Relaxed structures from a DFT study of a regular Si-Si bond near the interface of SiO2 on Si(001) (model 3)

They can include metastable forms and reference structures, such as a clean host or a free molecule. Learned potentials proposed many of the starting structures, and made any amorphous part.

A periodic cell (H6O69Si133, charge +2), relaxed in r2SCAN:
208
Lattice="10.8886 0 0 0 10.8886 0 0.5359 0.1607 30.0152" pbc="T T T"
O 8.345 2.714 0.248
O 2.838 8.202 0.157
Si 4.424 4.126 0.593
Si 1.682 7.109 0.591
Si 3.96 9.322 0.618
Si 1.306 1.283 0.681
Si 7.272 1.567 0.749
Si 9.163 9.109 0.736
Si 9.459 3.783 0.831
Si 7.477 7.383 0.761
Si 2.854 5.425 1.848
Si 5.607 8.219 1.947
Si 2.854 0.049 1.962
Si 5.698 2.787 2.036
Si 8.348 5.531 1.975
Si 0.118 8.222 1.969
Si 8.33 10.858 2.1
Si 0.08 2.62 2.166
Si 4.256 1.404 3.315
Si 1.519 4.097 3.312
Si 4.25 6.777 3.264
Si 1.488 9.584 3.342
Si 7.003 4.175 3.392
Si 9.744 6.806 3.376
Si 6.872 9.578 3.41
Si 9.664 1.286 3.519
Si 2.888 8.176 4.647
Si 2.892 2.757 4.693
Si 0.198 5.451 4.734
Si 5.591 5.488 4.733
Si 8.314 8.185 4.7
Si 5.564 0.064 4.763
Si 8.322 2.763 4.766
Si 0.185 10.867 4.827
Si 1.555 1.395 6.104
Si 6.948 1.412 6.112
Si 4.24 4.113 6.081
Si 9.716 4.105 6.104
Si 1.552 6.834 6.067
Si 6.967 6.842 6.094
Si 4.217 9.542 6.071
Si 9.666 9.518 6.115
Si 0.17 8.172 7.444
Si 0.179 2.74 7.464
Si 5.599 2.771 7.466
Si 2.895 5.482 7.455
Si 8.342 5.473 7.454
Si 5.604 8.214 7.452
Si 2.903 10.912 7.473
Si 8.322 10.924 7.461
Si 4.274 1.398 8.834
Si 9.691 1.391 8.828
Si 1.533 4.109 8.813
Si 6.976 4.118 8.82
Si 4.253 6.849 8.822
Si 9.702 6.837 8.82
Si 1.511 9.554 8.805
Si 6.957 9.58 8.831
Si 5.646 0.073 10.231
Si 2.905 2.758 10.178
Si 8.329 2.753 10.2
Si 5.63 5.49 10.175
Si 11.057 5.463 10.164
Si 2.879 8.218 10.176
Si 8.333 8.21 10.171
Si 11.051 10.909 10.181
Si 1.54 1.383 11.522
Si 4.288 4.11 11.527
Si 9.677 4.141 11.541
Si 1.546 6.803 11.52
Si 6.985 6.852 11.542
Si 4.237 9.601 11.533
Si 7.026 1.414 11.647
Si 9.693 9.555 11.553
Si 11.105 2.796 12.834
Si 5.618 8.25 12.85
Si 2.912 0.086 12.934
Si 2.966 5.493 12.878
Si 8.319 5.489 12.937
Si 11.001 8.106 12.851
Si 5.618 2.798 12.965
Si 8.411 10.884 13.034
Si 1.563 9.431 14.122
Si 9.665 1.623 14.246
Si 1.583 4.134 14.193
Si 4.301 6.908 14.228
Si 4.266 1.439 14.343
Si 6.901 4.236 14.349
Si 9.664 6.834 14.333
Si 6.912 9.551 14.309
O 10.749 1.051 15.617
Si 8.256 2.839 15.638
Si 11.103 5.447 15.567
Si 2.854 8.148 15.593
Si 2.937 2.869 15.663
Si 5.63 5.697 15.722
Si 8.178 8.114 15.675
Si 11.038 10.237 15.705
Si 5.57 10.914 15.697
O 1.995 2.007 16.753
Si 9.985 3.86 16.841
Si 4.065 4.501 16.934
Si 1.74 6.557 16.948
Si 4.011 9.642 16.937
Si 7.235 1.152 16.952
Si 0.402 1.992 17.028
Si 9.267 9.589 17.072
Si 6.842 7.048 17.306
O 8.371 10.917 17.372
O 2.877 5.504 17.502
H 3.062 10.566 17.622
O 4.918 3.871 18.164
O 0.954 7.237 18.199
O 10.949 1.091 18.325
O 6.72 1.926 18.285
H 9.761 4.155 18.26
Si 5.367 8.518 18.433
O 9.743 8.883 18.445
Si 6.238 3.333 18.934
O 7.47 4.395 18.906
O 9.505 6.317 19.026
Si 10.522 7.582 19.066
Si 7.913 5.948 19.187
O 6.005 9.784 19.272
O 4.744 7.48 19.54
Si 10.85 1.158 19.973
O 0.703 2.526 20.386
O 5.792 3.078 20.437
O 9.296 1.153 20.46
O 10.998 8.031 20.532
O 0.653 10.692 20.556
O 4.638 0.735 20.775
O 7.629 6.266 20.75
Si 5.642 10.36 20.763
O 3.21 2.896 21.015
Si 4.514 7.619 21.156
Si 4.665 2.278 21.278
O 1.529 4.907 21.309
Si 1.694 3.279 21.437
O 2.978 7.211 21.433
Si 10.927 9.421 21.38
O 7.026 10.862 21.395
O 4.896 9.15 21.549
Si 8.584 0.257 21.636
O 9.361 9.727 21.662
O 5.446 6.625 22.009
Si 6.941 6.055 22.217
Si 2.248 6.018 22.259
O 6.927 4.492 22.647
O 5.153 2.453 22.807
O 0.822 9.203 22.764
O 1.28 2.726 22.893
O 8.729 1.013 23.043
O 3.378 5.196 23.071
O 1.246 6.671 23.336
O 7.657 6.915 23.379
Si 6.144 3.451 23.628
H 1.673 3.097 23.69
Si 0.633 8.058 23.903
O 9.965 7.8 24.154
Si 8.074 1.2 24.508
O 7.154 2.534 24.486
O 5.263 4.343 24.647
Si 3.846 5.108 24.61
Si 8.577 7.208 24.683
O 7.2 10.765 24.891
O 2.678 4.21 25.285
O 4.002 6.576 25.261
O 1.321 8.541 25.264
O 9.299 1.433 25.536
O 8.798 5.812 25.49
O 7.943 8.329 25.673
O 5.428 8.816 25.69
H 2.77 10.56 25.764
Si 6.878 9.53 25.902
O 0.749 2.669 26.152
Si 4.516 7.647 26.37
Si 2.111 9.406 26.384
Si 10.145 2.232 26.649
Si 2.024 3.554 26.602
O 9.364 3.615 27
Si 8.992 5.199 26.978
O 3.229 8.393 27.019
O 3.132 2.614 27.308
O 5.322 4.131 27.396
O 6.93 10.168 27.401
O 5.366 6.811 27.48
O 1.077 9.95 27.514
O 1.636 4.761 27.597
O 5.384 1.435 27.736
O 10.196 6.035 27.705
O 7.609 5.401 27.785
O 10.347 1.192 27.887
Si 4.58 2.812 27.989
Si 6.025 5.446 28.053
Si 6.172 0.222 28.473
Si 0.595 5.531 28.553
Si 11.033 10.763 28.551
O 9.93 9.742 29.182
O 1.403 6.73 29.286
H 7.721 7.3 29.346
O 5.127 10.186 29.302
O 7.24 0.917 29.471
O 4.422 3.12 29.581
O 10.935 4.466 29.632
H 2.36 2.395 29.713
O 5.776 5.369 29.669
O 0.989 0.323 29.86

A periodic cell (H6O69Si133, charge +1, net moment 1 μB), relaxed in r2SCAN:
208
Lattice="10.8886 0 0 0 10.8886 0 0.5359 0.1607 30.0152" pbc="T T T"
O 2.831 8.228 0.105
O 8.343 2.742 0.221
Si 1.669 7.142 0.544
Si 4.426 4.127 0.618
Si 3.951 9.35 0.568
Si 1.298 1.318 0.668
Si 7.277 1.596 0.734
Si 7.476 7.401 0.722
Si 9.164 9.118 0.704
Si 9.453 3.812 0.806
Si 2.839 5.449 1.803
Si 2.859 0.075 1.92
Si 8.347 5.557 1.944
Si 0.123 8.247 1.935
Si 5.605 8.246 1.89
Si 5.714 2.803 2.039
Si 0.083 2.661 2.139
Si 8.341 10.879 2.054
Si 4.252 6.801 3.201
Si 4.263 1.415 3.279
Si 1.523 4.13 3.275
Si 9.757 6.826 3.331
Si 1.497 9.607 3.293
Si 7.02 4.199 3.365
Si 6.878 9.603 3.35
Si 9.669 1.305 3.466
Si 2.902 2.782 4.64
Si 2.899 8.195 4.591
Si 8.331 8.218 4.636
Si 5.577 0.081 4.716
Si 8.339 2.779 4.725
Si 0.209 5.477 4.696
Si 5.597 5.521 4.677
Si 0.192 10.89 4.768
Si 1.554 1.42 6.025
Si 4.257 4.136 6.016
Si 9.735 4.119 6.047
Si 1.571 6.856 6.014
Si 6.988 6.875 6.011
Si 4.229 9.557 6.006
Si 6.963 1.428 6.058
Si 9.685 9.54 6.056
Si 2.895 0.045 7.378
Si 8.344 0.055 7.404
Si 0.203 2.762 7.409
Si 5.616 2.797 7.403
Si 2.92 5.502 7.4
Si 8.358 5.505 7.364
Si 0.193 8.194 7.389
Si 5.631 8.235 7.376
Si 4.25 1.417 8.719
Si 1.565 4.123 8.749
Si 7.002 4.164 8.726
Si 9.729 6.836 8.736
Si 4.306 6.861 8.742
Si 1.548 9.57 8.736
Si 9.718 1.411 8.76
Si 6.981 9.589 8.755
Si 5.614 0.098 10.085
Si 2.932 2.773 10.12
Si 8.368 2.828 10.092
Si 0.212 5.486 10.1
Si 5.66 5.5 10.123
Si 2.958 8.24 10.089
Si 8.347 8.185 10.083
Si 0.189 10.916 10.106
Si 1.571 1.388 11.442
Si 6.936 1.521 11.403
Si 1.641 6.818 11.405
Si 9.7 9.534 11.425
Si 4.31 4.135 11.482
Si 9.73 4.171 11.48
Si 7.023 6.837 11.5
Si 4.306 9.615 11.463
Si 8.265 0.086 12.633
Si 0.237 8.127 12.709
Si 2.946 0.073 12.841
Si 0.23 2.78 12.763
Si 5.679 8.252 12.813
Si 5.66 2.848 12.922
Si 3.005 5.513 12.85
Si 8.377 5.495 12.92
Si 9.631 1.417 13.933
Si 1.564 9.495 14.046
Si 1.619 4.102 14.13
Si 7.031 9.655 14.122
Si 4.296 1.437 14.242
Si 9.835 6.833 14.203
Si 4.362 6.929 14.227
Si 7.026 4.187 14.383
Si 9.014 8.835 15.12
Si 10.661 10.558 15.071
Si 8.356 2.563 15.536
Si 11.109 5.325 15.544
Si 2.804 8.153 15.512
Si 3.014 2.879 15.612
Si 5.572 10.868 15.578
Si 5.822 5.808 15.747
O 11.041 0.251 16.56
O 2.137 2.016 16.723
Si 10.1 3.535 16.72
Si 4.006 9.617 16.844
Si 7.179 0.998 16.947
Si 4.169 4.566 16.87
Si 1.728 6.522 16.876
Si 0.603 1.69 17.182
Si 8.423 8.992 17.314
O 2.948 5.545 17.403
H 3.102 10.613 17.48
O 7.996 10.578 17.532
Si 6.84 7.19 17.582
H 9.7 3.948 18.078
O 0.938 7.16 18.15
O 6.687 1.919 18.2
O 4.923 3.903 18.151
O 9.637 8.704 18.374
Si 5.163 8.495 18.52
O 0.484 1.435 18.759
Si 6.211 3.291 18.916
O 7.447 4.347 18.985
O 9.535 6.156 19.036
Si 10.494 7.475 19.014
Si 7.929 5.886 19.259
O 5.803 9.75 19.378
O 4.345 7.584 19.606
Si 10.89 1.151 20.258
O 5.718 2.963 20.399
O 9.271 1.012 20.463
O 10.984 7.964 20.473
O 0.642 10.616 20.733
O 7.736 6.241 20.836
Si 5.551 10.296 20.888
O 4.551 0.667 20.955
O 0.508 2.422 21.091
O 3.14 2.848 21.08
Si 4.38 7.6 21.231
Si 4.607 2.242 21.321
Si 10.881 9.289 21.405
O 6.979 10.779 21.448
Si 8.554 0.127 21.633
O 1.486 4.826 21.601
O 2.883 7.195 21.669
O 4.86 9.078 21.716
O 9.302 9.578 21.671
Si 1.718 3.21 21.788
O 5.406 6.529 21.864
Si 6.901 6.035 22.209
Si 2.235 5.958 22.48
O 6.925 4.472 22.639
O 5.129 2.481 22.837
O 0.754 9.018 22.799
O 8.769 0.89 23.038
O 3.46 5.171 23.189
O 1.658 2.71 23.317
O 7.486 6.918 23.438
Si 6.176 3.429 23.631
O 1.272 6.561 23.624
H 2.162 3.173 23.994
Si 0.556 7.96 24.003
O 9.88 7.668 24.157
O 7.209 2.49 24.435
Si 8.121 1.156 24.484
O 5.369 4.316 24.722
Si 3.957 5.085 24.71
Si 8.472 7.157 24.699
O 7.228 10.745 24.91
O 4.096 6.562 25.332
O 2.795 4.189 25.399
O 1.146 8.549 25.375
O 9.347 1.419 25.509
O 8.669 5.75 25.495
O 7.917 8.296 25.719
H 2.743 10.498 25.681
O 5.417 8.86 25.754
Si 6.89 9.532 25.931
O 0.752 2.708 26.217
Si 4.529 7.673 26.426
Si 2.075 9.401 26.387
Si 10.143 2.232 26.646
Si 2.042 3.558 26.671
O 9.316 3.587 26.999
Si 8.946 5.167 26.975
O 3.194 8.38 27.012
O 3.113 2.591 27.398
O 5.257 4.188 27.435
O 6.968 10.191 27.419
O 1.667 4.799 27.627
O 10.181 6.017 27.639
O 5.381 6.869 27.563
O 1.143 10.026 27.559
O 5.421 1.481 27.705
O 7.594 5.376 27.835
O 10.323 1.198 27.891
Si 4.583 2.826 28.017
Si 6.012 5.474 28.099
Si 6.18 0.255 28.454
Si 0.575 5.566 28.524
Si 11.03 10.789 28.561
O 9.938 9.732 29.145
O 1.35 6.79 29.25
H 7.74 7.317 29.304
O 5.102 10.226 29.251
O 7.229 0.942 29.47
O 4.46 3.095 29.616
O 10.917 4.504 29.604
H 2.343 2.402 29.669
O 5.779 5.381 29.712
O 0.928 0.361 29.901

A periodic cell (H6O69Si133), relaxed in r2SCAN:
208
Lattice="10.8886 0 0 0 10.8886 0 0.5359 0.1607 30.0152" pbc="T T T"
O 2.829 8.223 0.105
O 8.336 2.742 0.219
Si 4.423 4.126 0.638
Si 1.67 7.139 0.563
Si 3.946 9.347 0.585
Si 1.299 1.323 0.689
Si 7.477 7.405 0.74
Si 9.166 9.118 0.726
Si 7.273 1.597 0.751
Si 9.444 3.81 0.819
Si 2.834 5.446 1.808
Si 2.857 0.072 1.927
Si 8.347 5.555 1.948
Si 0.125 8.242 1.942
Si 5.601 8.247 1.898
Si 5.714 2.803 2.046
Si 0.07 2.659 2.148
Si 8.336 10.88 2.059
Si 4.25 6.797 3.215
Si 4.26 1.415 3.29
Si 1.519 4.126 3.285
Si 9.755 6.824 3.341
Si 1.495 9.605 3.309
Si 7.02 4.199 3.379
Si 6.874 9.603 3.361
Si 9.664 1.3 3.483
Si 2.898 2.781 4.642
Si 2.896 8.192 4.592
Si 8.328 8.216 4.636
Si 5.574 0.079 4.72
Si 8.337 2.775 4.726
Si 0.206 5.474 4.7
Si 5.595 5.515 4.681
Si 0.189 10.889 4.771
Si 1.551 1.419 6.033
Si 4.252 4.133 6.027
Si 1.568 6.854 6.021
Si 6.985 6.875 6.017
Si 4.225 9.555 6.014
Si 6.958 1.428 6.066
Si 9.73 4.116 6.055
Si 9.681 9.537 6.062
Si 2.89 0.043 7.376
Si 8.341 0.053 7.4
Si 0.2 2.76 7.407
Si 5.611 2.793 7.402
Si 2.916 5.5 7.397
Si 8.354 5.503 7.361
Si 0.187 8.192 7.386
Si 5.629 8.233 7.374
Si 4.245 1.413 8.723
Si 6.998 4.162 8.729
Si 9.725 6.833 8.739
Si 4.302 6.859 8.745
Si 1.542 9.568 8.738
Si 9.714 1.409 8.762
Si 1.56 4.122 8.753
Si 6.977 9.588 8.757
Si 5.61 0.095 10.079
Si 2.926 2.77 10.113
Si 8.365 2.826 10.085
Si 0.207 5.484 10.095
Si 5.655 5.497 10.116
Si 2.954 8.239 10.083
Si 8.343 8.183 10.077
Si 0.184 10.913 10.102
Si 1.566 1.386 11.441
Si 6.933 1.517 11.4
Si 1.634 6.82 11.403
Si 9.694 9.533 11.424
Si 4.304 4.133 11.48
Si 9.727 4.167 11.48
Si 7.018 6.834 11.497
Si 4.301 9.613 11.462
Si 8.261 0.086 12.625
Si 0.232 8.127 12.703
Si 2.94 0.069 12.835
Si 11.113 2.776 12.757
Si 2.998 5.511 12.841
Si 5.676 8.25 12.805
Si 5.653 2.844 12.912
Si 8.372 5.493 12.911
Si 9.629 1.41 13.932
Si 1.557 9.496 14.046
Si 1.616 4.098 14.125
Si 7.031 9.652 14.116
Si 4.291 1.434 14.239
Si 9.83 6.832 14.199
Si 4.357 6.927 14.22
Si 7.021 4.181 14.375
Si 9.013 8.833 15.117
Si 10.658 10.556 15.074
Si 8.35 2.56 15.527
Si 11.104 5.323 15.534
Si 2.8 8.15 15.505
Si 3.008 2.874 15.604
Si 5.57 10.865 15.57
Si 5.814 5.799 15.736
O 11.036 0.249 16.567
O 2.134 2.015 16.726
Si 10.094 3.534 16.711
Si 4.005 9.611 16.839
Si 7.174 0.995 16.938
Si 4.162 4.562 16.861
Si 1.723 6.518 16.866
Si 0.598 1.693 17.176
Si 8.418 8.99 17.305
O 2.942 5.542 17.402
H 3.106 10.606 17.485
O 7.989 10.575 17.534
Si 6.835 7.185 17.573
O 4.914 3.901 18.148
H 9.693 3.945 18.07
O 0.932 7.153 18.146
O 6.682 1.915 18.197
O 9.627 8.699 18.374
Si 5.161 8.488 18.513
O 0.478 1.445 18.759
Si 6.204 3.288 18.907
O 7.439 4.344 18.989
O 9.529 6.152 19.04
Si 10.488 7.47 19.006
Si 7.92 5.886 19.255
O 5.801 9.742 19.379
O 4.345 7.58 19.608
Si 10.885 1.152 20.254
O 5.711 2.958 20.393
O 9.265 1.014 20.465
O 10.98 7.96 20.468
O 0.633 10.614 20.725
O 7.729 6.237 20.836
Si 5.547 10.291 20.884
O 4.546 0.661 20.953
O 0.503 2.415 21.099
O 3.134 2.841 21.083
Si 4.379 7.596 21.23
Si 4.603 2.237 21.317
Si 10.873 9.285 21.396
O 6.973 10.779 21.448
Si 8.548 0.124 21.632
O 1.484 4.822 21.603
O 2.882 7.191 21.671
O 4.857 9.075 21.718
O 9.295 9.575 21.664
Si 1.714 3.206 21.792
O 5.403 6.528 21.872
Si 6.899 6.031 22.21
Si 2.231 5.956 22.482
O 6.92 4.468 22.641
O 5.126 2.475 22.833
O 0.746 9.017 22.792
O 8.765 0.881 23.04
O 3.453 5.169 23.195
O 1.653 2.711 23.323
O 7.487 6.912 23.441
Si 6.17 3.423 23.631
O 1.262 6.562 23.62
H 2.142 3.182 24.005
Si 0.551 7.964 24
O 9.875 7.675 24.159
O 7.205 2.483 24.431
Si 8.12 1.15 24.488
O 5.36 4.305 24.722
Si 3.951 5.08 24.718
Si 8.47 7.155 24.706
O 7.227 10.741 24.916
O 4.098 6.558 25.333
O 2.785 4.189 25.404
O 1.148 8.554 25.366
O 9.348 1.422 25.506
O 8.674 5.75 25.499
O 7.911 8.295 25.722
H 2.747 10.494 25.692
O 5.413 8.857 25.761
Si 6.885 9.531 25.943
O 0.751 2.707 26.226
Si 4.527 7.668 26.434
Si 2.071 9.399 26.394
Si 10.141 2.229 26.653
Si 2.04 3.558 26.686
O 9.31 3.584 26.995
Si 8.947 5.166 26.984
O 3.187 8.371 27.011
O 3.116 2.59 27.4
O 5.259 4.184 27.437
O 6.964 10.191 27.427
O 1.667 4.8 27.635
O 10.185 6.012 27.641
O 5.379 6.863 27.566
O 1.131 10.022 27.555
O 5.418 1.476 27.71
O 7.592 5.377 27.833
O 10.315 1.189 27.888
Si 4.585 2.823 28.029
Si 6.01 5.469 28.111
Si 6.176 0.253 28.472
Si 0.574 5.562 28.542
Si 11.028 10.786 28.573
O 9.941 9.731 29.159
O 1.348 6.786 29.262
H 7.743 7.323 29.319
O 5.098 10.22 29.257
O 7.225 0.944 29.478
O 4.463 3.096 29.623
O 10.909 4.492 29.605
H 2.348 2.414 29.698
O 5.778 5.376 29.718
O 0.942 0.371 29.891

A periodic cell (H6O69Si133, charge +1, net moment 1 μB), relaxed in HSE06:
208
Lattice="10.8886 0 0 0 10.8886 0 0.5359 0.1607 30.0152" pbc="T T T"
O 2.824 8.197 0.168
O 8.321 2.72 0.265
Si 4.41 4.114 0.642
Si 1.667 7.107 0.607
Si 3.941 9.319 0.633
Si 1.296 1.291 0.721
Si 7.258 1.572 0.779
Si 9.435 3.789 0.841
Si 7.466 7.389 0.786
Si 9.156 9.108 0.755
Si 2.832 5.424 1.849
Si 5.588 8.22 1.948
Si 2.837 0.037 1.971
Si 8.33 5.53 1.98
Si 0.103 8.213 1.972
Si 5.683 2.776 2.06
Si 8.312 10.856 2.096
Si 0.057 2.634 2.171
Si 4.234 1.393 3.323
Si 1.498 4.102 3.315
Si 4.23 6.774 3.258
Si 1.465 9.576 3.343
Si 6.987 4.175 3.397
Si 9.725 6.802 3.376
Si 6.851 9.581 3.403
Si 9.641 1.282 3.509
Si 2.863 8.165 4.625
Si 2.865 2.752 4.676
Si 8.301 2.752 4.745
Si 0.174 5.446 4.728
Si 5.564 5.483 4.712
Si 8.291 8.184 4.676
Si 5.541 0.055 4.755
Si 0.155 10.863 4.798
Si 1.529 6.83 6.05
Si 4.185 9.53 6.044
Si 1.511 1.392 6.067
Si 6.924 1.409 6.092
Si 4.213 4.108 6.056
Si 9.687 4.091 6.08
Si 6.938 6.84 6.058
Si 9.642 9.516 6.088
Si 0.147 2.731 7.435
Si 5.569 2.766 7.427
Si 2.87 5.472 7.423
Si 8.303 5.464 7.399
Si 0.141 8.168 7.408
Si 5.572 8.2 7.41
Si 2.843 10.899 7.408
Si 8.298 10.918 7.424
Si 4.202 1.386 8.742
Si 9.661 1.381 8.798
Si 1.503 4.102 8.771
Si 6.944 4.121 8.774
Si 4.232 6.833 8.788
Si 9.667 6.817 8.754
Si 1.487 9.539 8.771
Si 6.93 9.563 8.772
Si 2.872 2.744 10.115
Si 8.295 2.766 10.139
Si 5.6 5.476 10.144
Si 11.025 5.464 10.102
Si 2.86 8.196 10.136
Si 8.292 8.169 10.097
Si 5.556 10.941 10.093
Si 11.017 10.883 10.136
Si 1.518 1.366 11.452
Si 6.876 1.422 11.461
Si 4.234 4.105 11.483
Si 9.652 4.16 11.483
Si 1.506 6.792 11.467
Si 6.958 6.837 11.511
Si 9.637 9.506 11.469
Si 4.237 9.581 11.471
Si 11.068 2.787 12.732
Si 8.207 10.881 12.734
Si 2.909 5.475 12.84
Si 10.996 8.108 12.811
Si 5.605 8.235 12.828
Si 2.904 10.948 12.842
Si 5.576 2.796 12.896
Si 8.309 5.502 12.915
Si 9.558 1.464 13.915
Si 1.54 4.077 14.145
Si 1.557 9.449 14.059
Si 4.266 6.886 14.185
Si 6.932 9.574 14.242
Si 4.244 1.409 14.265
Si 6.913 4.185 14.294
Si 9.685 6.822 14.33
Si 10.646 10.587 14.89
Si 8.266 2.653 15.463
Si 2.793 8.127 15.533
Si 2.858 2.758 15.602
Si 11.046 5.311 15.565
Si 5.529 10.879 15.636
Si 5.636 5.669 15.668
Si 8.348 8.298 15.662
O 1.877 1.729 16.508
O 10.671 10.927 16.626
Si 9.997 3.534 16.726
Si 7.151 1.156 16.9
Si 4.016 4.459 16.872
Si 1.686 6.512 16.87
Si 3.976 9.599 16.884
Si 9.34 9.853 17.141
Si 0.404 1.616 17.16
Si 6.882 7.13 17.221
O 2.845 5.484 17.407
O 8.233 10.958 17.523
H 3.052 10.53 17.583
H 9.649 3.897 18.115
O 0.978 7.234 18.144
O 6.646 2.04 18.159
O 4.848 3.941 18.165
Si 5.351 8.519 18.391
O 9.927 9.032 18.391
O 0.381 1.287 18.709
O 7.429 4.479 18.843
Si 6.199 3.415 18.876
O 9.506 6.424 18.928
Si 10.572 7.648 19.005
Si 7.921 6.019 19.119
O 5.963 9.79 19.243
O 4.733 7.49 19.514
Si 10.918 1.189 20.278
O 5.793 3.115 20.386
O 9.317 1.082 20.54
O 11.045 8.047 20.489
O 7.699 6.284 20.711
Si 5.637 10.353 20.739
O 4.686 0.762 20.77
O 0.699 10.695 20.796
O 0.613 2.53 20.907
O 3.223 2.883 21.052
Si 4.532 7.626 21.129
Si 4.704 2.305 21.262
Si 10.938 9.358 21.446
O 7.036 10.783 21.391
O 1.583 4.891 21.507
O 3.02 7.189 21.477
O 4.865 9.164 21.524
Si 8.586 0.155 21.669
Si 1.791 3.281 21.705
O 9.357 9.623 21.681
O 5.518 6.667 21.958
Si 7.003 6.086 22.175
Si 2.344 6.024 22.376
O 6.966 4.53 22.63
O 5.225 2.486 22.778
O 0.803 9.1 22.832
O 8.75 0.883 23.084
O 3.517 5.226 23.148
O 1.634 2.767 23.216
O 7.715 6.931 23.355
O 1.386 6.658 23.497
Si 6.215 3.469 23.609
H 2.065 3.223 23.944
Si 0.671 8.007 24.013
O 10.023 7.672 24.258
O 7.242 2.541 24.43
Si 8.108 1.182 24.528
O 5.356 4.311 24.687
Si 3.953 5.097 24.689
Si 8.574 7.185 24.707
O 7.188 10.799 24.961
O 2.766 4.207 25.35
O 4.094 6.551 25.353
O 1.321 8.575 25.353
O 9.344 1.428 25.534
O 8.695 5.791 25.531
O 7.961 8.355 25.651
O 5.451 8.816 25.754
H 2.825 10.553 25.836
Si 6.894 9.54 25.946
O 0.773 2.692 26.195
Si 4.562 7.644 26.451
Si 2.149 9.412 26.461
Si 10.17 2.227 26.66
Si 2.052 3.562 26.65
O 9.359 3.595 26.995
Si 8.976 5.173 27.002
O 3.257 8.375 27.07
O 3.143 2.611 27.357
O 5.32 4.141 27.444
O 6.944 10.161 27.448
O 1.654 4.773 27.627
O 5.417 6.821 27.562
O 1.131 9.966 27.59
O 10.205 6.014 27.674
O 5.395 1.438 27.758
O 10.362 1.177 27.884
O 7.626 5.357 27.862
Si 4.593 2.811 28.033
Si 6.043 5.435 28.125
Si 6.169 0.221 28.507
Si 0.585 5.531 28.565
Si 11.037 10.765 28.591
O 9.935 9.735 29.195
O 1.377 6.73 29.302
O 5.111 10.19 29.318
H 7.72 7.303 29.371
O 7.224 0.92 29.501
O 4.425 3.111 29.617
O 10.899 4.471 29.627
H 2.375 2.377 29.742
O 5.78 5.351 29.727
O 0.948 0.35 29.909
